Relaxed point defects in NiCu2Al4 (R-3m)

Each is one defect in a periodic cell, named by the atoms that it adds and removes. Nearby atoms may have rearranged, and its site needn't be the most stable one. Unless it was free, the lattice is the bulk crystal's, which may come from another functional.

One interstitial He atom (Al12Cu6HeNi3), relaxed in r2SCAN with the lattice free:
22
Lattice="0 -2.3744 6.6717 -6.1753 -3.5587 0.0011 6.1753 -3.5587 0.0011" pbc="T T T"
Ni -2.052 -3.626 0.105
Ni 2.058 -3.626 0.105
Ni -0.007 -0.068 0.104
Al -4.117 -4.812 0.903
Al 0.001 -4.812 0.956
Al 4.116 -4.812 0.956
Cu -2.07 -5.988 1.771
Cu 2.058 -6.014 1.793
Cu 0.011 -2.429 1.77
Al -0.04 -7.159 2.63
Al 2.058 -3.668 2.623
Al -2.018 -3.6 2.629
He -4.117 -4.814 3.441
Al -2.018 -6.027 4.253
Al 2.058 -5.959 4.259
Al -0.04 -2.468 4.251
Cu 0.011 -7.198 5.111
Cu -2.07 -3.639 5.11
Cu 2.058 -3.613 5.089
Al 0.001 -4.815 5.925
Al 4.116 -4.815 5.925
Al -4.117 -4.815 5.978
